Relaxed structures from a DFT study of Se on Si's site at the double Shockley stacking fault (6,2) on (0001) in SiC (P63mc); 4H polytype

They can include metastable forms, forms that only their symmetry keeps from distorting, and reference structures, such as a clean host or a free molecule. Many lattices were held, and may come from another functional. Learned potentials proposed many of the starting structures, and made any amorphous part.

A periodic cell with the fault and a point defect at one site (144 C, 1 Se and 143 Si atoms), relaxed in r2SCAN:
288
Lattice="9.2277 -5.3276 0 0 10.6552 0 -1.538 0.8879 30.1994" pbc="T T T"
Si 4.615 -2.665 0.008
Si 7.691 -2.665 0.008
Si 0.002 -0.001 0.008
Si 3.078 -0.001 0.007
Si 6.153 -0.001 0.008
Si 1.54 2.663 0.007
Si 4.615 2.663 0.007
Si 7.691 2.663 0.008
Si 0.002 5.327 0.008
Si 3.078 5.327 0.008
Si 6.153 5.327 0.008
Si 1.54 7.991 0.008
C 4.616 -2.665 1.893
C 7.692 -2.665 1.893
C 0.002 -0.001 1.893
C 3.078 -0.001 1.893
C 6.154 -0.001 1.893
C 1.54 2.663 1.893
C 4.616 2.663 1.893
C 7.692 2.663 1.893
C 0.002 5.326 1.893
C 3.078 5.327 1.893
C 6.154 5.326 1.893
C 1.54 7.99 1.893
Si 7.692 -4.441 2.524
Si 3.078 -1.777 2.524
Si 6.154 -1.777 2.524
Si 1.54 0.887 2.524
Si 4.616 0.887 2.524
Si 7.692 0.887 2.524
Si 0.002 3.551 2.524
Si 3.078 3.551 2.524
Si 6.154 3.551 2.524
Si 1.54 6.214 2.524
Si 4.616 6.214 2.524
Si 0.002 8.878 2.524
C 7.692 -4.441 4.415
C 3.078 -1.777 4.415
C 6.154 -1.777 4.415
C 1.54 0.887 4.415
C 4.616 0.887 4.415
C 7.692 0.887 4.415
C 0.002 3.551 4.415
C 3.078 3.551 4.415
C 6.154 3.551 4.415
C 1.54 6.215 4.415
C 4.616 6.215 4.415
C 0.003 8.879 4.415
Si 4.616 -2.665 5.039
Si 7.692 -2.665 5.039
Si 0.002 -0.001 5.039
Si 3.078 -0.001 5.039
Si 6.154 -0.001 5.039
Si 1.54 2.663 5.039
Si 4.616 2.663 5.039
Si 7.692 2.663 5.039
Si 0.002 5.327 5.039
Si 3.078 5.327 5.039
Si 6.154 5.327 5.039
Si 1.54 7.991 5.039
C 4.616 -2.664 6.924
C 7.691 -2.664 6.924
C 0.001 0 6.924
C 3.078 0 6.924
C 6.154 0 6.924
C 1.539 2.664 6.924
C 4.616 2.664 6.924
C 7.692 2.664 6.924
C 0.002 5.328 6.924
C 3.077 5.328 6.924
C 6.153 5.327 6.924
C 1.54 7.991 6.924
Si 6.153 -3.552 7.556
Si 1.539 -0.888 7.555
Si 4.616 -0.888 7.555
Si 7.691 -0.888 7.555
Si 0.001 1.776 7.555
Si 3.078 1.776 7.555
Si 6.154 1.776 7.555
Si 1.539 4.44 7.555
Si 4.615 4.439 7.555
Si 7.691 4.439 7.556
Si 0.002 7.103 7.556
Si 3.077 7.103 7.556
C 6.153 -3.552 9.448
C 1.539 -0.887 9.446
C 4.616 -0.888 9.447
C 7.691 -0.888 9.446
C 0.001 1.776 9.447
C 3.077 1.776 9.446
C 6.154 1.775 9.447
C 1.539 4.44 9.447
C 4.614 4.439 9.446
C 7.69 4.44 9.447
C 0.001 7.104 9.448
C 3.077 7.104 9.447
Si 4.615 -2.664 10.073
Si 7.691 -2.664 10.071
Si 0.001 0 10.072
Si 3.078 -0.001 10.071
Si 6.154 -0.001 10.072
Si 1.539 2.664 10.07
Si 4.616 2.663 10.071
Si 7.691 2.664 10.073
Si 0.001 5.327 10.071
Si 3.077 5.328 10.072
Si 6.151 5.326 10.071
Si 1.539 7.993 10.071
C 4.614 -2.664 11.959
C 7.69 -2.664 11.958
C 0 0.001 11.958
C 3.079 -0.001 11.956
C 6.155 -0.001 11.957
C 1.539 2.663 11.957
C 4.617 2.662 11.956
C 7.691 2.664 11.959
C 0.001 5.328 11.958
C 3.075 5.327 11.958
C 6.149 5.325 11.956
C 1.539 7.996 11.956
Si 3.077 -1.775 12.587
Si 6.152 -1.776 12.586
Si 1.544 0.887 12.581
Si 4.617 0.886 12.585
Si 7.69 0.888 12.586
Si 3.08 3.548 12.581
Si 0.001 3.551 12.58
Si 6.152 3.55 12.587
Si 1.537 6.222 12.578
Si 4.613 6.215 12.587
Si 7.684 6.214 12.578
Si 0 8.881 12.587
C 3.077 -1.774 14.475
C 6.152 -1.778 14.473
C 1.544 0.885 14.468
C 4.617 0.886 14.466
C 7.691 0.889 14.473
C 0.004 3.549 14.475
C 3.082 3.547 14.468
C 6.15 3.55 14.475
C 1.535 6.228 14.464
C 4.611 6.214 14.475
C 7.677 6.212 14.464
C -0.001 8.882 14.475
Si 0 1.756 15.05
Si 1.555 4.449 15.049
Si 1.538 -0.887 15.103
Si 4.616 -0.885 15.104
Si 7.684 -0.885 15.098
Si 3.079 1.774 15.115
Si 6.149 1.772 15.105
Si 4.613 4.438 15.103
Si 7.687 4.438 15.101
Si -0.004 7.108 15.102
Si 3.076 7.106 15.101
Si 6.146 7.105 15.102
C -0.114 1.679 16.921
C 1.564 4.586 16.921
C 4.614 -0.894 16.993
C 7.681 -0.884 16.98
C 3.125 1.746 16.97
C 6.156 1.777 16.993
C 4.62 4.436 16.991
C 7.679 4.434 16.991
C -0.008 7.119 16.992
C 3.075 7.114 16.991
C 6.134 7.101 16.992
C 1.544 9.762 16.991
Si 4.609 -2.658 17.62
Si 7.657 -2.649 17.629
Si 3.077 0.012 17.614
Si 6.144 0.004 17.613
Si 4.603 2.655 17.614
Si 7.681 2.664 17.62
Si -0.03 5.348 17.629
Si 6.151 5.327 17.621
Si 3.122 5.353 17.618
Si 1.538 7.991 17.621
Si 0.001 10.601 17.617
Se 1.15 2.888 17.779
C 7.681 -2.674 19.517
C 0.005 -0.001 19.506
C 3.082 -0.009 19.507
C 6.154 -0.003 19.507
C 4.623 2.661 19.507
C 7.692 2.664 19.509
C 0.003 5.339 19.517
C 3.078 5.322 19.506
C 6.154 5.324 19.508
C 1.541 7.989 19.508
C 4.613 7.988 19.509
C 1.567 2.645 19.672
Si 6.146 -1.779 20.141
Si 4.615 0.886 20.135
Si 7.689 0.892 20.141
Si -0.029 3.567 20.149
Si 6.158 3.55 20.133
Si 1.539 6.218 20.14
Si 4.621 6.216 20.137
Si 7.687 6.211 20.14
Si 0.002 8.871 20.138
Si 3.079 8.873 20.133
Si 1.556 0.841 20.163
Si 3.124 3.558 20.163
C 6.149 -1.775 22.027
C 1.535 0.88 22.04
C 4.613 0.887 22.023
C 7.686 0.887 22.027
C -0.01 3.556 22.039
C 3.08 3.556 22.039
C 6.152 3.552 22.023
C 1.54 6.214 22.025
C 4.615 6.215 22.024
C 7.691 6.213 22.025
C 0 8.876 22.024
C 3.075 8.877 22.023
Si 6.153 -3.551 22.656
Si 4.612 -0.888 22.657
Si 7.683 -0.886 22.665
Si -0.004 1.776 22.66
Si 3.077 1.774 22.659
Si 6.15 1.776 22.657
Si 1.535 4.441 22.66
Si 4.619 4.443 22.664
Si 7.691 4.438 22.657
Si -0.001 7.1 22.656
Si 3.077 7.102 22.657
Si 1.536 9.759 22.664
C 6.153 -3.552 24.549
C 4.613 -0.889 24.55
C 6.151 1.776 24.55
C 7.691 4.438 24.549
C 0 7.101 24.549
C 3.077 7.102 24.549
C 7.687 -0.887 24.555
C 0 1.775 24.552
C 3.076 1.775 24.55
C 1.538 4.439 24.551
C 4.617 4.44 24.553
C 1.538 9.763 24.553
Si 6.151 -1.777 25.175
Si 1.538 0.886 25.175
Si 4.614 0.887 25.174
Si 7.689 0.888 25.175
Si -0.001 3.551 25.175
Si 3.077 3.551 25.175
Si 6.153 3.55 25.176
Si 1.539 6.214 25.174
Si 4.615 6.215 25.175
Si 7.69 6.214 25.174
Si 0 8.876 25.175
Si 3.077 8.877 25.176
C 7.69 -4.441 27.06
C 3.077 -1.777 27.061
C 6.152 -1.777 27.061
C 1.539 0.887 27.06
C 4.615 0.887 27.06
C 7.69 0.888 27.061
C 0 3.551 27.061
C 3.077 3.551 27.06
C 6.153 3.551 27.061
C 1.539 6.215 27.06
C 4.615 6.215 27.06
C 0 8.878 27.06
Si 4.615 -2.665 27.692
Si 7.69 -2.665 27.691
Si 0.001 -0.001 27.691
Si 3.077 -0.001 27.691
Si 6.153 -0.001 27.692
Si 1.539 2.663 27.691
Si 4.615 2.663 27.691
Si 7.691 2.663 27.692
Si 0.001 5.327 27.691
Si 3.077 5.327 27.691
Si 6.153 5.327 27.692
Si 1.539 7.99 27.692
C 4.615 -2.665 29.583
C 7.691 -2.665 29.583
C 0.002 -0.001 29.583
C 3.078 -0.001 29.583
C 6.153 -0.001 29.583
C 1.54 2.663 29.583
C 4.615 2.663 29.583
C 7.691 2.663 29.583
C 0.002 5.327 29.583
C 3.077 5.327 29.583
C 6.153 5.327 29.583
C 1.539 7.991 29.583

A periodic cell with the fault and a point defect at one site (144 C, 1 Se and 143 Si atoms), relaxed in r2SCAN:
288
Lattice="9.2277 -5.3276 0 0 10.6552 0 -1.538 0.8879 30.1994" pbc="T T T"
Si 4.614 -2.664 0.005
Si 7.69 -2.664 0.005
Si 0 0 0.005
Si 3.076 0 0.006
Si 6.151 0 0.005
Si 1.538 2.663 0.005
Si 4.614 2.663 0.005
Si 7.69 2.664 0.005
Si 0 5.327 0.005
Si 3.076 5.327 0.005
Si 6.152 5.327 0.005
Si 1.538 7.991 0.005
C 4.614 -2.664 1.89
C 7.69 -2.664 1.891
C 0 -0.001 1.892
C 3.076 -0.001 1.892
C 6.152 -0.001 1.89
C 1.538 2.663 1.892
C 4.614 2.663 1.891
C 7.69 2.663 1.89
C 0 5.327 1.89
C 3.076 5.327 1.89
C 6.152 5.327 1.89
C 1.538 7.991 1.891
Si 7.69 -4.44 2.521
Si 3.076 -1.777 2.521
Si 6.152 -1.776 2.52
Si 1.538 0.887 2.522
Si 4.614 0.887 2.522
Si 7.69 0.887 2.519
Si 0 3.551 2.521
Si 3.076 3.551 2.521
Si 6.152 3.551 2.52
Si 1.538 6.215 2.52
Si 4.614 6.215 2.519
Si 0 8.879 2.521
C 7.69 -4.44 4.414
C 3.076 -1.777 4.414
C 6.151 -1.776 4.412
C 1.538 0.887 4.415
C 4.614 0.888 4.414
C 7.69 0.887 4.41
C 0 3.551 4.414
C 3.076 3.551 4.414
C 6.153 3.552 4.412
C 1.538 6.214 4.412
C 4.614 6.215 4.41
C 0 8.878 4.414
Si 7.688 -2.664 5.034
Si 0 -0.001 5.037
Si 3.076 -0.001 5.037
Si 6.153 0 5.035
Si 1.538 2.664 5.037
Si 4.615 2.664 5.035
Si 7.69 2.662 5.035
Si -0.001 5.328 5.035
Si 3.077 5.328 5.035
Si 6.15 5.328 5.035
Si 1.538 7.989 5.035
Si 4.614 7.99 5.035
C 7.686 -2.663 6.919
C 3.077 -0.001 6.925
C 6.154 0.001 6.92
C 1.537 2.665 6.925
C 4.616 2.665 6.919
C 7.689 2.661 6.92
C -0.003 5.329 6.92
C 3.077 5.329 6.92
C 6.149 5.328 6.92
C 1.537 7.988 6.919
C 4.614 7.989 6.92
C -0.002 10.654 6.924
Si 4.62 -0.892 7.547
Si -0.006 1.779 7.549
Si 3.081 1.779 7.55
Si 1.537 4.447 7.547
Si 7.682 4.435 7.547
Si 1.538 9.761 7.549
Si 7.69 -0.888 7.554
Si 6.151 1.775 7.554
Si 4.613 4.44 7.554
Si -0.001 7.104 7.554
Si 3.076 7.104 7.554
Si 6.151 7.103 7.554
C 4.626 -0.895 9.432
C 7.691 -0.888 9.45
C -0.013 1.782 9.442
C 3.088 1.783 9.442
C 6.151 1.774 9.45
C 4.612 4.44 9.45
C 7.677 4.432 9.432
C 1.538 4.453 9.432
C -0.002 7.104 9.45
C 3.077 7.104 9.45
C 6.152 7.102 9.45
C 1.538 9.753 9.442
Si 3.082 -0.004 10.035
Si 1.537 2.671 10.035
Si -0.006 10.651 10.035
Si 4.615 -2.665 10.071
Si 7.686 -2.662 10.074
Si 6.153 -0.001 10.072
Si 4.618 2.665 10.074
Si 7.688 2.662 10.072
Si 0 5.329 10.072
Si 3.076 5.329 10.071
Si 6.15 5.327 10.072
Si 1.538 7.987 10.074
C 3.217 -0.082 11.936
C 1.538 2.826 11.936
C -0.14 10.574 11.936
C 7.693 -2.667 11.97
C 6.164 -0.004 11.962
C 4.61 2.661 11.97
C 7.681 2.655 11.962
C -0.002 5.339 11.962
C 3.079 5.339 11.962
C 6.14 5.323 11.962
C 1.538 7.995 11.97
C 4.623 7.983 11.962
Se 1.538 0.887 12.091
Si 6.15 -1.775 12.602
Si 4.658 0.896 12.624
Si 7.69 0.887 12.596
Si -0.029 3.585 12.624
Si 3.105 3.585 12.624
Si 6.154 3.552 12.601
Si 1.538 6.213 12.601
Si 4.614 6.215 12.596
Si 7.646 6.223 12.625
Si -0.014 8.836 12.624
Si 3.091 8.836 12.625
C 7.687 -4.437 14.493
C 6.15 -1.775 14.486
C 4.616 0.891 14.493
C 7.69 0.887 14.485
C -0.003 3.551 14.493
C 3.08 3.551 14.493
C 6.154 3.552 14.486
C 1.538 6.213 14.486
C 4.614 6.215 14.485
C 0.001 8.876 14.493
C 3.074 8.875 14.494
C 1.538 0.887 14.567
Si 6.151 -3.549 15.121
Si 1.538 -0.871 15.117
Si 4.611 -0.886 15.115
Si 7.687 -0.89 15.121
Si 0.015 1.766 15.117
Si 3.061 1.767 15.117
Si 6.153 1.778 15.121
Si 1.538 4.436 15.115
Si 4.617 4.438 15.121
Si 7.693 4.441 15.115
Si 0.002 7.101 15.121
Si 3.074 7.1 15.121
C 6.15 -3.551 17.005
C 4.613 -0.888 17.002
C 7.687 -0.888 17.005
C -0.008 1.78 17.011
C 3.085 1.78 17.012
C 6.155 1.777 17.004
C 1.539 4.437 17.002
C 4.617 4.44 17.005
C 7.692 4.44 17.001
C 0.001 7.1 17.004
C 3.076 7.099 17.005
C 1.539 9.756 17.012
Si 4.612 -2.664 17.63
Si 7.689 -2.664 17.633
Si 0.004 0.001 17.629
Si 3.073 0.001 17.629
Si 6.15 0 17.63
Si 1.539 2.659 17.629
Si 4.616 2.664 17.633
Si 7.692 2.664 17.63
Si 0 5.325 17.63
Si 3.077 5.324 17.63
Si 6.154 5.328 17.63
Si 1.538 7.989 17.633
C 4.613 -2.664 19.517
C 7.687 -2.663 19.52
C 0 0 19.518
C 3.076 0 19.518
C 6.151 0 19.517
C 1.538 2.663 19.518
C 4.617 2.665 19.52
C 7.691 2.663 19.516
C 0 5.326 19.517
C 3.076 5.326 19.517
C 6.153 5.327 19.517
C 1.538 7.988 19.52
Si 7.69 -4.439 20.142
Si 3.075 -1.776 20.142
Si 6.15 -1.776 20.143
Si 1.538 0.888 20.141
Si 4.614 0.888 20.143
Si 7.69 0.887 20.141
Si 0 3.55 20.142
Si 3.077 3.55 20.143
Si 6.154 3.552 20.143
Si 1.538 6.214 20.143
Si 4.614 6.215 20.141
Si 0.001 8.879 20.142
C 7.689 -4.439 22.029
C 3.075 -1.775 22.029
C 6.15 -1.775 22.029
C 1.537 0.888 22.028
C 4.613 0.888 22.029
C 7.689 0.888 22.028
C -0.001 3.552 22.029
C 3.075 3.552 22.029
C 6.152 3.552 22.029
C 1.537 6.215 22.029
C 4.613 6.216 22.027
C -0.001 8.88 22.029
Si 6.151 -3.552 22.658
Si 1.537 -0.887 22.658
Si 4.613 -0.888 22.659
Si 7.689 -0.888 22.658
Si -0.001 1.776 22.658
Si 3.075 1.776 22.658
Si 6.151 1.776 22.658
Si 1.537 4.439 22.659
Si 4.614 4.44 22.658
Si 7.689 4.44 22.659
Si -0.001 7.104 22.658
Si 3.075 7.104 22.658
C 6.151 -3.552 24.55
C 1.537 -0.888 24.551
C 4.613 -0.888 24.551
C 7.689 -0.888 24.55
C -0.001 1.776 24.551
C 3.075 1.776 24.551
C 6.151 1.776 24.55
C 1.537 4.44 24.551
C 4.613 4.44 24.55
C 7.689 4.44 24.551
C -0.001 7.104 24.55
C 3.075 7.104 24.55
Si 7.689 -4.439 25.173
Si 3.075 -1.776 25.173
Si 6.151 -1.776 25.173
Si 1.537 0.888 25.173
Si 4.613 0.888 25.173
Si 7.689 0.888 25.173
Si -0.001 3.552 25.173
Si 3.075 3.552 25.173
Si 6.151 3.552 25.173
Si 1.537 6.216 25.173
Si 4.613 6.216 25.173
Si -0.001 8.88 25.173
C 7.689 -4.439 27.059
C 3.075 -1.776 27.059
C 6.151 -1.776 27.059
C 1.537 0.888 27.059
C 4.613 0.888 27.059
C 7.689 0.888 27.059
C -0.001 3.552 27.06
C 3.075 3.552 27.059
C 6.151 3.552 27.059
C 1.537 6.216 27.059
C 4.613 6.216 27.059
C 0 8.88 27.059
Si 4.614 -2.664 27.689
Si 7.689 -2.664 27.69
Si -0.001 0 27.69
Si 3.075 0 27.689
Si 6.151 0 27.69
Si 1.537 2.664 27.69
Si 4.613 2.664 27.689
Si 7.689 2.664 27.689
Si -0.001 5.328 27.689
Si 3.076 5.328 27.689
Si 6.152 5.328 27.689
Si 1.537 7.991 27.689
C 4.614 -2.664 29.582
C 7.69 -2.664 29.582
C 0 0 29.582
C 3.076 0 29.581
C 6.152 0 29.582
C 1.538 2.663 29.582
C 4.614 2.664 29.582
C 7.69 2.664 29.582
C 0 5.327 29.581
C 3.076 5.327 29.582
C 6.152 5.327 29.582
C 1.538 7.991 29.582

A periodic cell with the fault and a point defect at one site (144 C, 1 Se and 143 Si atoms), relaxed in r2SCAN:
288
Lattice="9.2277 -5.3276 0 0 10.6552 0 -1.538 0.8879 30.1994" pbc="T T T"
Si 4.614 -2.663 0.005
Si 7.689 -2.663 0.006
Si 0 0.001 0.006
Si 3.076 0.001 0.006
Si 6.151 0.001 0.005
Si 1.538 2.664 0.005
Si 4.614 2.664 0.005
Si 7.69 2.665 0.006
Si 0 5.328 0.005
Si 3.076 5.328 0.005
Si 6.152 5.328 0.005
Si 1.538 7.992 0.006
C 4.614 -2.663 1.891
C 7.69 -2.663 1.891
C 0 0.001 1.892
C 3.076 0.001 1.891
C 6.152 0.001 1.891
C 1.538 2.664 1.891
C 4.614 2.664 1.891
C 7.69 2.665 1.891
C 0.001 5.328 1.891
C 3.076 5.328 1.891
C 6.152 5.328 1.891
C 1.538 7.992 1.891
Si 7.69 -4.439 2.522
Si 3.076 -1.775 2.522
Si 6.152 -1.775 2.522
Si 1.538 0.889 2.522
Si 4.614 0.889 2.522
Si 7.69 0.888 2.521
Si 0 3.553 2.522
Si 3.076 3.553 2.522
Si 6.152 3.552 2.522
Si 1.538 6.216 2.522
Si 4.614 6.216 2.521
Si 0 8.88 2.522
C 7.69 -4.439 4.414
C 3.076 -1.775 4.414
C 6.152 -1.775 4.413
C 1.539 0.889 4.414
C 4.615 0.889 4.414
C 7.691 0.888 4.412
C 0 3.553 4.413
C 3.077 3.553 4.413
C 6.153 3.553 4.413
C 1.539 6.216 4.414
C 4.614 6.216 4.412
C 0.001 8.88 4.414
Si 4.615 -2.664 5.036
Si 7.69 -2.663 5.037
Si 0 0.001 5.037
Si 3.077 0.001 5.037
Si 6.153 0.001 5.037
Si 1.538 2.666 5.035
Si 4.615 2.665 5.037
Si 7.69 2.663 5.036
Si 0 5.328 5.037
Si 3.077 5.329 5.038
Si 6.151 5.329 5.037
Si 1.539 7.992 5.038
C 4.615 -2.665 6.92
C 7.689 -2.662 6.923
C -0.001 0.002 6.924
C 3.077 0.002 6.924
C 6.154 0.001 6.922
C 1.538 2.668 6.919
C 4.615 2.666 6.923
C 7.689 2.662 6.92
C -0.001 5.329 6.921
C 3.077 5.329 6.922
C 6.15 5.328 6.922
C 1.538 7.992 6.925
Si 4.619 -0.891 7.547
Si 7.685 4.436 7.548
Si 6.153 -3.552 7.556
Si 1.538 -0.887 7.55
Si 7.692 -0.887 7.556
Si 0.002 1.782 7.552
Si 3.074 1.783 7.552
Si 6.151 1.776 7.556
Si 1.538 4.444 7.555
Si 4.612 4.441 7.557
Si -0.001 7.103 7.556
Si 3.077 7.104 7.556
C 6.154 -3.553 9.449
C 4.623 -0.896 9.439
C 7.692 -0.887 9.449
C 0.002 1.784 9.443
C 3.074 1.784 9.443
C 6.15 1.774 9.449
C 1.538 4.445 9.44
C 4.612 4.44 9.449
C 7.681 4.431 9.439
C -0.002 7.104 9.447
C 3.078 7.104 9.447
C 1.538 -0.884 9.45
Si -0.015 0.01 10.023
Si 3.091 0.01 10.023
Si 7.691 -2.663 10.076
Si 6.155 -0.001 10.074
Si 1.538 2.67 10.094
Si 4.613 2.665 10.076
Si 7.688 2.658 10.077
Si 0.004 5.327 10.078
Si 3.073 5.327 10.078
Si 6.149 5.327 10.074
Si 1.538 7.985 10.072
Si 4.616 7.986 10.077
C 3.215 -0.053 11.895
C 1.538 2.727 11.943
C -0.139 10.603 11.896
C 7.69 -2.656 11.963
C 6.161 -0.006 11.963
C 7.679 2.648 11.965
C 4.614 2.672 11.963
C -0.005 5.331 11.965
C 3.081 5.331 11.965
C 6.143 5.321 11.964
C 1.538 7.98 11.953
C 4.626 7.976 11.965
Si 7.646 -4.412 12.592
Si 6.153 -1.776 12.594
Si 4.659 0.916 12.592
Si 7.693 0.88 12.593
Si 0.015 3.546 12.586
Si 3.062 3.546 12.586
Si 6.152 3.551 12.594
Si 1.539 6.206 12.587
Si 4.611 6.208 12.593
Si -0.004 8.841 12.603
Si 3.08 8.84 12.603
Se 1.539 0.427 12.76
C 7.693 -4.435 14.48
C 3.089 -1.779 14.49
C 6.153 -1.772 14.481
C 4.611 0.893 14.48
C 7.688 0.889 14.482
C -0.003 3.562 14.48
C 3.08 3.562 14.48
C 6.152 3.555 14.481
C 1.538 6.219 14.48
C 4.617 6.217 14.482
C -0.013 8.876 14.491
C 1.539 0.922 14.647
Si 6.147 -3.546 15.111
Si 4.618 -0.889 15.114
Si 7.688 -0.883 15.107
Si -0.03 1.816 15.137
Si 3.107 1.816 15.137
Si 6.157 1.782 15.111
Si 1.538 4.441 15.108
Si 4.617 4.445 15.107
Si 7.686 4.439 15.114
Si -0.004 7.1 15.115
Si 3.08 7.1 15.115
Si 1.538 9.734 15.123
C 6.15 -3.55 16.998
C 4.615 -0.886 16.999
C 7.689 -0.888 16.998
C -0.007 1.777 17.014
C 3.084 1.777 17.014
C 6.154 1.777 16.998
C 1.538 4.439 16.997
C 4.615 4.439 16.998
C 7.69 4.442 17
C 0.001 7.1 17.001
C 3.075 7.1 17.001
C 1.538 9.756 17.013
Si 4.612 -2.663 17.625
Si 7.683 -2.661 17.634
Si 3.077 -0.004 17.63
Si 6.152 0.001 17.626
Si 1.538 2.666 17.628
Si 4.621 2.666 17.634
Si 7.692 2.664 17.625
Si 0 5.326 17.626
Si 3.076 5.326 17.627
Si 6.152 5.329 17.626
Si 1.538 7.984 17.635
Si 0 10.652 17.63
C 4.613 -2.663 19.513
C 7.687 -2.662 19.518
C -0.001 0 19.516
C 3.076 0 19.516
C 6.152 0.001 19.513
C 1.538 2.664 19.515
C 4.616 2.665 19.518
C 7.69 2.664 19.513
C 0 5.327 19.514
C 3.076 5.327 19.514
C 6.152 5.328 19.513
C 1.538 7.988 19.519
Si 7.689 -4.439 20.14
Si 6.15 -1.774 20.141
Si 1.538 0.888 20.14
Si 4.614 0.888 20.14
Si 7.69 0.888 20.139
Si -0.001 3.552 20.141
Si 3.076 3.552 20.141
Si 6.153 3.553 20.141
Si 1.538 6.213 20.141
Si 4.613 6.216 20.139
Si 0 8.879 20.141
Si 3.075 8.879 20.141
C 7.689 -4.439 22.026
C 3.075 -1.775 22.027
C 6.15 -1.775 22.026
C 1.537 0.889 22.026
C 4.613 0.888 22.026
C 7.689 0.889 22.025
C -0.001 3.552 22.026
C 3.075 3.552 22.027
C 6.152 3.553 22.027
C 1.537 6.215 22.027
C 4.613 6.216 22.025
C -0.001 8.88 22.027
Si 6.15 -3.551 22.656
Si 1.537 -0.887 22.657
Si 4.613 -0.887 22.658
Si 7.689 -0.887 22.656
Si -0.001 1.777 22.657
Si 3.075 1.776 22.657
Si 6.151 1.777 22.657
Si 1.537 4.44 22.658
Si 4.613 4.441 22.657
Si 7.689 4.441 22.658
Si -0.001 7.104 22.657
Si 3.075 7.104 22.657
C 6.151 -3.551 24.548
C 1.537 -0.887 24.549
C 4.612 -0.887 24.549
C 7.689 -0.887 24.548
C -0.001 1.777 24.549
C 3.075 1.777 24.549
C 6.15 1.777 24.548
C 1.537 4.44 24.549
C 4.613 4.441 24.549
C 7.689 4.441 24.549
C -0.001 7.104 24.549
C 3.075 7.104 24.549
Si 7.689 -4.439 25.173
Si 3.075 -1.775 25.173
Si 6.151 -1.775 25.172
Si 1.537 0.889 25.173
Si 4.613 0.889 25.173
Si 7.689 0.889 25.172
Si -0.001 3.552 25.173
Si 3.075 3.552 25.173
Si 6.151 3.553 25.172
Si 1.537 6.216 25.172
Si 4.613 6.217 25.172
Si -0.001 8.88 25.173
C 7.689 -4.439 27.058
C 3.075 -1.775 27.058
C 6.151 -1.775 27.058
C 1.537 0.889 27.058
C 4.613 0.889 27.058
C 7.689 0.889 27.058
C -0.001 3.553 27.058
C 3.075 3.553 27.058
C 6.151 3.553 27.058
C 1.537 6.216 27.058
C 4.613 6.216 27.058
C -0.001 8.88 27.058
Si 4.613 -2.663 27.689
Si 7.689 -2.663 27.69
Si -0.001 0.001 27.689
Si 3.075 0.001 27.689
Si 6.151 0.001 27.689
Si 1.537 2.665 27.689
Si 4.613 2.665 27.69
Si 7.689 2.665 27.689
Si -0.001 5.328 27.689
Si 3.075 5.329 27.689
Si 6.151 5.328 27.689
Si 1.537 7.992 27.689
C 4.614 -2.663 29.581
C 7.689 -2.663 29.581
C 0 0.001 29.581
C 3.075 0.001 29.581
C 6.151 0.001 29.581
C 1.538 2.664 29.581
C 4.614 2.665 29.581
C 7.69 2.665 29.581
C 0 5.328 29.581
C 3.076 5.328 29.581
C 6.152 5.328 29.581
C 1.538 7.992 29.581
